Relaxed structures from a DFT study of CH3N(CH3)CHC(CH3)O adsorbed on Ni-terminated δ-Ni2Si(100) (axes b < a < c)

They can include metastable forms and reference structures, such as a clean host or a free molecule. Learned potentials proposed many of the starting structures, and made any amorphous part.

A slab (C5H10NNi48OSi24), relaxed in rev-vdW-DF2 with the first 32 atoms held:
89
Lattice="10.2355 0 0 -0.551 10.2207 0 0 0 25" pbc="T T F"
Ni 0.311 1.679 6
Ni 7.85 4.234 6
Ni 5.154 6.789 6
Ni 2.457 9.344 6
Ni 4.737 0.949 6.646
Ni 2.041 3.504 6.646
Ni 9.58 6.059 6.646
Ni 6.883 8.614 6.646
Si 9.008 0.055 6.872
Si 6.311 2.61 6.872
Si 3.615 5.165 6.872
Si 0.918 7.72 6.872
Si 2.542 1.332 7.232
Si -0.155 3.887 7.232
Si 7.384 6.443 7.232
Si 4.687 8.998 7.232
Ni 8.507 2.226 7.459
Ni 5.81 4.782 7.459
Ni 3.114 7.337 7.459
Ni 0.417 9.892 7.459
Ni 6.777 0.401 8.104
Ni 4.081 2.956 8.104
Ni 1.384 5.511 8.104
Ni 8.923 8.067 8.104
Ni 0.762 2.154 8.508
Ni 8.3 4.709 8.508
Ni 5.604 7.264 8.508
Ni 2.907 9.819 8.508
Ni 9.268 0.329 9.154
Ni 6.571 2.884 9.154
Ni 3.874 5.439 9.154
Ni 1.178 7.994 9.154
Si 4.984 1.216 9.264
Si 7.149 8.878 9.327
Si 2.289 3.785 9.359
Si 9.844 6.33 9.366
Si 8.756 2.489 9.717
Si 6.038 5.029 9.776
Si 3.343 7.583 9.791
Si 0.641 10.14 9.802
Ni 2.763 1.58 9.915
Ni 7.622 6.684 9.936
Ni 4.942 9.258 9.901
Ni 0.083 4.136 9.955
Ni 1.803 5.952 10.537
Ni 9.358 8.492 10.53
Ni 7.3 0.869 10.61
Ni 4.434 3.42 10.565
Ni 7.907 4.207 11.043
Ni 5.198 6.86 11.029
Ni 0.209 1.72 11.102
Ni 2.51 9.385 11.057
Ni 4.739 0.924 11.469
Ni 2.024 3.432 11.604
Ni 9.543 6.032 11.601
Ni 6.856 8.623 11.557
Si 6.285 2.584 11.875
Si 8.954 0.015 12.162
Si 2.555 1.301 12.244
Ni 5.789 4.787 12.162
Ni 3.089 7.29 12.218
Si 4.669 8.986 12.235
Ni 0.405 9.862 12.215
Si -0.186 3.851 12.276
Si 3.534 5.06 12.282
Si 7.364 6.454 12.274
Si 0.848 7.641 12.311
Ni 8.422 2.238 12.659
Ni 1.344 5.456 12.892
Ni 8.876 8.064 12.889
Ni 6.709 0.402 12.964
Ni 4.146 2.869 12.977
O 5.047 2.504 14.646
N 8.084 2.218 14.673
H 6.822 3.932 14.684
C 7.054 1.171 14.826
H 3.892 0.134 14.92
H 9.645 0.8 14.946
C 5.645 1.384 14.916
H -0.111 2.507 15.143
H 8.547 4.231 15.07
C 7.7 3.547 15.213
C 9.332 1.775 15.345
H 7.431 0.299 15.37
C 4.796 0.292 15.527
H 4.778 9.56 15.634
H 7.464 3.457 16.289
H 9.166 1.696 16.434
H 4.468 0.638 16.523

A slab (C5H10NNi48OSi24), relaxed in rev-vdW-DF2 with the first 32 atoms held:
89
Lattice="10.2355 0 0 -0.551 10.2207 0 0 0 25" pbc="T T F"
Ni 0.311 1.679 6
Ni 7.85 4.234 6
Ni 5.154 6.789 6
Ni 2.457 9.344 6
Ni 4.737 0.949 6.646
Ni 2.041 3.504 6.646
Ni 9.58 6.059 6.646
Ni 6.883 8.614 6.646
Si 9.008 0.055 6.872
Si 6.311 2.61 6.872
Si 3.615 5.165 6.872
Si 0.918 7.72 6.872
Si 2.542 1.332 7.232
Si -0.155 3.887 7.232
Si 7.384 6.443 7.232
Si 4.687 8.998 7.232
Ni 8.507 2.226 7.459
Ni 5.81 4.782 7.459
Ni 3.114 7.337 7.459
Ni 0.417 9.892 7.459
Ni 6.777 0.401 8.104
Ni 4.081 2.956 8.104
Ni 1.384 5.511 8.104
Ni 8.923 8.067 8.104
Ni 0.762 2.154 8.508
Ni 8.3 4.709 8.508
Ni 5.604 7.264 8.508
Ni 2.907 9.819 8.508
Ni 9.268 0.329 9.154
Ni 6.571 2.884 9.154
Ni 3.874 5.439 9.154
Ni 1.178 7.994 9.154
Si 7.14 8.873 9.252
Si 4.99 1.23 9.364
Si 2.3 3.776 9.351
Si 9.835 6.331 9.382
Si 8.722 2.482 9.786
Si 6.037 5.008 9.778
Si 3.346 7.567 9.793
Si 0.651 10.134 9.773
Ni 2.769 1.573 9.938
Ni 0.083 4.141 9.93
Ni 7.614 6.685 9.932
Ni 4.926 9.246 9.886
Ni 4.469 3.369 10.518
Ni 1.786 5.962 10.538
Ni 7.159 0.846 10.576
Ni 9.374 8.487 10.572
Ni 0.357 1.755 11.03
Ni 7.92 4.329 11.046
Ni 2.523 9.386 11.021
Ni 5.213 6.798 11.08
Ni 6.902 8.574 11.455
Ni 4.746 0.889 11.611
Ni 2.033 3.504 11.586
Ni 9.481 6.101 11.648
Si 9.004 0.071 11.959
Ni 5.792 4.654 12.14
Ni 8.479 2.249 12.2
Ni 3.085 7.314 12.219
Si 4.713 8.939 12.183
Ni 0.455 9.909 12.189
Si 2.558 1.344 12.271
Si -0.168 3.92 12.258
Si 3.575 5.107 12.293
Si 0.851 7.664 12.258
Si 6.247 2.438 12.375
Si 7.259 6.458 12.395
Ni 4.061 2.92 12.905
Ni 1.359 5.495 12.894
Ni 6.866 0.217 12.966
Ni 8.917 8.232 12.956
O 7.027 6.65 14.111
C 8.113 7.375 14.609
C 8.092 8.781 14.761
N 6.916 9.684 14.793
H 9.378 5.648 14.881
H 5.48 8.124 14.966
H 8.703 1.17 15.062
C 9.062 6.543 15.435
H 8.911 9.175 15.373
C 5.78 9.03 15.503
H 4.939 9.736 15.537
C 7.859 0.678 15.562
H 7.009 1.372 15.59
H -0.281 7.113 15.728
H 8.535 6.216 16.35
H 6.085 8.762 16.531
H 8.145 0.399 16.594

A slab (C5H10NNi48OSi24), relaxed in rev-vdW-DF2 with the first 32 atoms held:
89
Lattice="10.2355 0 0 -0.551 10.2207 0 0 0 25" pbc="T T F"
Ni 0.311 1.679 6
Ni 7.85 4.234 6
Ni 5.154 6.789 6
Ni 2.457 9.344 6
Ni 4.737 0.949 6.646
Ni 2.041 3.504 6.646
Ni 9.58 6.059 6.646
Ni 6.883 8.614 6.646
Si 9.008 0.055 6.872
Si 6.311 2.61 6.872
Si 3.615 5.165 6.872
Si 0.918 7.72 6.872
Si 2.542 1.332 7.232
Si -0.155 3.887 7.232
Si 7.384 6.443 7.232
Si 4.687 8.998 7.232
Ni 8.507 2.226 7.459
Ni 5.81 4.782 7.459
Ni 3.114 7.337 7.459
Ni 0.417 9.892 7.459
Ni 6.777 0.401 8.104
Ni 4.081 2.956 8.104
Ni 1.384 5.511 8.104
Ni 8.923 8.067 8.104
Ni 0.762 2.154 8.508
Ni 8.3 4.709 8.508
Ni 5.604 7.264 8.508
Ni 2.907 9.819 8.508
Ni 9.268 0.329 9.154
Ni 6.571 2.884 9.154
Ni 3.874 5.439 9.154
Ni 1.178 7.994 9.154
Si 9.837 6.332 9.339
Si 7.139 8.885 9.326
Si 4.993 1.226 9.35
Si 2.305 3.775 9.353
Si 8.727 2.474 9.787
Si 6.03 5.015 9.797
Si 3.35 7.563 9.793
Si 0.644 10.132 9.784
Ni 2.773 1.578 9.933
Ni 0.082 4.134 9.917
Ni 7.618 6.691 9.92
Ni 4.918 9.244 9.916
Ni 7.192 0.834 10.527
Ni 1.792 5.947 10.534
Ni 4.503 3.406 10.556
Ni 9.331 8.495 10.58
Ni 0.329 1.724 11.039
Ni 7.885 4.31 11.03
Ni 5.243 6.823 11.047
Ni 2.496 9.354 11.039
Ni 4.696 0.895 11.576
Ni 2 3.474 11.583
Ni 9.538 6.048 11.574
Ni 6.878 8.6 11.561
Si 8.954 0.014 12.225
Ni 8.451 2.222 12.205
Si 6.208 2.508 12.239
Si -0.194 3.887 12.246
Ni 3.114 7.276 12.21
Si 0.878 7.656 12.215
Si 4.688 8.954 12.249
Ni 0.406 9.878 12.185
Si 2.515 1.309 12.266
Ni 5.755 4.71 12.256
Si 3.527 5.059 12.298
Si 7.388 6.494 12.304
Ni 6.74 0.362 12.878
Ni 4.019 2.879 12.916
Ni 1.332 5.479 12.893
Ni 8.944 8.088 12.97
O 6.844 5.91 13.877
H 7.779 3.453 14.638
C 7.701 5.576 14.895
N 8.694 7.853 14.987
H 6.587 8.142 14.979
H 7.555 9.637 15.167
H 0.551 7.931 15.323
H -0.276 9.513 15.335
C 7.544 4.193 15.424
C 8.595 6.459 15.382
C 7.473 8.578 15.454
C -0.354 8.463 15.642
H 6.499 4.019 15.726
H 9.261 6.149 16.189
H 8.202 4.02 16.286
H 7.389 8.491 16.552
H 9.779 8.4 16.742

A slab (C5H10NNi48OSi24), relaxed in rev-vdW-DF2 with the first 32 atoms held:
89
Lattice="10.2355 0 0 -0.551 10.2207 0 0 0 25" pbc="T T F"
Ni 0.311 1.679 6
Ni 7.85 4.234 6
Ni 5.154 6.789 6
Ni 2.457 9.344 6
Ni 4.737 0.949 6.646
Ni 2.041 3.504 6.646
Ni 9.58 6.059 6.646
Ni 6.883 8.614 6.646
Si 9.008 0.055 6.872
Si 6.311 2.61 6.872
Si 3.615 5.165 6.872
Si 0.918 7.72 6.872
Si 2.542 1.332 7.232
Si -0.155 3.887 7.232
Si 7.384 6.443 7.232
Si 4.687 8.998 7.232
Ni 8.507 2.226 7.459
Ni 5.81 4.782 7.459
Ni 3.114 7.337 7.459
Ni 0.417 9.892 7.459
Ni 6.777 0.401 8.104
Ni 4.081 2.956 8.104
Ni 1.384 5.511 8.104
Ni 8.923 8.067 8.104
Ni 0.762 2.154 8.508
Ni 8.3 4.709 8.508
Ni 5.604 7.264 8.508
Ni 2.907 9.819 8.508
Ni 9.268 0.329 9.154
Ni 6.571 2.884 9.154
Ni 3.874 5.439 9.154
Ni 1.178 7.994 9.154
Si 4.997 1.229 9.319
Si 7.146 8.882 9.313
Si 2.297 3.783 9.35
Si 9.84 6.325 9.355
Si 8.736 2.481 9.742
Si 6.044 5.018 9.774
Si 3.336 7.596 9.783
Si 0.654 10.133 9.786
Ni 2.776 1.583 9.922
Ni 0.077 4.127 9.944
Ni 7.613 6.675 9.935
Ni 4.944 9.272 9.906
Ni 1.799 5.958 10.531
Ni 9.362 8.476 10.517
Ni 4.484 3.392 10.551
Ni 7.254 0.919 10.66
Ni 5.164 6.872 11.02
Ni 2.548 9.431 11.045
Ni 0.252 1.697 11.064
Ni 7.87 4.155 11.108
Ni 4.778 0.967 11.542
Ni 6.848 8.592 11.529
Ni 2.003 3.439 11.578
Ni 9.52 6.011 11.588
Ni 5.745 4.801 12.124
Si 8.433 10.191 12.054
Si 2.526 1.299 12.249
Si 3.501 5.11 12.205
Ni 3.051 7.332 12.215
Si 4.673 8.986 12.238
Ni 0.425 9.829 12.19
Si 6.25 2.582 12.313
Si -0.192 3.841 12.252
Si 7.344 6.43 12.273
Si 0.809 7.608 12.316
Ni 8.5 2.167 12.622
Ni 1.327 5.442 12.891
Ni 8.849 8.045 12.876
Ni 6.805 0.26 13.042
Ni 3.965 2.94 12.957
O 5.639 2.549 14.104
H 9.911 0.505 14.699
C 5.989 1.322 14.651
N 8.426 2.025 14.665
H 4.008 0.502 14.816
C 7.357 1.043 14.852
H 0.285 2.168 14.918
H 7.268 3.794 14.953
C 9.707 1.475 15.173
H 9.032 3.977 15.178
C 4.909 0.638 15.433
C 8.169 3.321 15.354
H 7.614 0.218 15.524
H 4.691 9.877 15.798
H 4.637 1.268 16.3
H 9.652 1.352 16.27
H 8.047 3.146 16.438

A slab (C5H10NNi48OSi24), relaxed in rev-vdW-DF2 with the first 32 atoms held:
89
Lattice="10.2355 0 0 -0.551 10.2207 0 0 0 25" pbc="T T F"
Ni 0.311 1.679 6
Ni 7.85 4.234 6
Ni 5.154 6.789 6
Ni 2.457 9.344 6
Ni 4.737 0.949 6.646
Ni 2.041 3.504 6.646
Ni 9.58 6.059 6.646
Ni 6.883 8.614 6.646
Si 9.008 0.055 6.872
Si 6.311 2.61 6.872
Si 3.615 5.165 6.872
Si 0.918 7.72 6.872
Si 2.542 1.332 7.232
Si -0.155 3.887 7.232
Si 7.384 6.443 7.232
Si 4.687 8.998 7.232
Ni 8.507 2.226 7.459
Ni 5.81 4.782 7.459
Ni 3.114 7.337 7.459
Ni 0.417 9.892 7.459
Ni 6.777 0.401 8.104
Ni 4.081 2.956 8.104
Ni 1.384 5.511 8.104
Ni 8.923 8.067 8.104
Ni 0.762 2.154 8.508
Ni 8.3 4.709 8.508
Ni 5.604 7.264 8.508
Ni 2.907 9.819 8.508
Ni 9.268 0.329 9.154
Ni 6.571 2.884 9.154
Ni 3.874 5.439 9.154
Ni 1.178 7.994 9.154
Si 4.999 1.221 9.35
Si 2.309 3.767 9.341
Si 9.835 6.33 9.266
Si 7.132 8.9 9.342
Si 8.731 2.462 9.791
Si 6.045 5.021 9.785
Si 3.344 7.577 9.776
Si 0.636 10.136 9.783
Ni 2.778 1.573 9.936
Ni 0.086 4.133 9.876
Ni 7.623 6.7 9.881
Ni 4.919 9.249 9.935
Ni 7.203 0.849 10.548
Ni 4.512 3.392 10.527
Ni 1.811 5.917 10.593
Ni 9.295 8.529 10.586
Ni 0.353 1.736 11.036
Ni 5.2 6.83 11.044
Ni 2.488 9.389 11.047
Ni 7.897 4.272 11.068
Ni 9.588 6.037 11.477
Ni 4.724 0.932 11.581
Ni 2.006 3.496 11.585
Ni 6.879 8.595 11.583
Si 0.871 7.707 11.986
Ni 8.496 2.192 12.247
Si -0.166 3.887 12.18
Ni 5.789 4.755 12.225
Si 3.552 5.087 12.15
Si 7.382 6.431 12.167
Ni 3.099 7.306 12.196
Ni 0.383 9.905 12.216
Si 2.536 1.331 12.275
Si 6.256 2.538 12.3
Si 4.676 8.983 12.261
Si 8.38 10.183 12.333
Ni 6.736 0.361 12.914
Ni 4.05 2.931 12.884
Ni 8.948 7.984 12.987
Ni 1.286 5.57 13.08
H 8.207 4.455 14.685
O 9.347 7.461 14.857
C 0.467 5.468 14.952
N 1.781 6.015 14.971
C 9.463 6.201 15.014
H 1.248 8.072 14.951
H 7.336 5.955 15.146
H 2.999 7.718 15.124
H 2.653 4.101 15.216
H 0.42 4.429 15.289
C 8.245 5.364 15.313
H 3.786 5.475 15.311
C 1.985 7.414 15.416
C 2.784 5.125 15.59
H 8.271 5.035 16.365
H 1.881 7.46 16.515
H 2.672 5.146 16.689
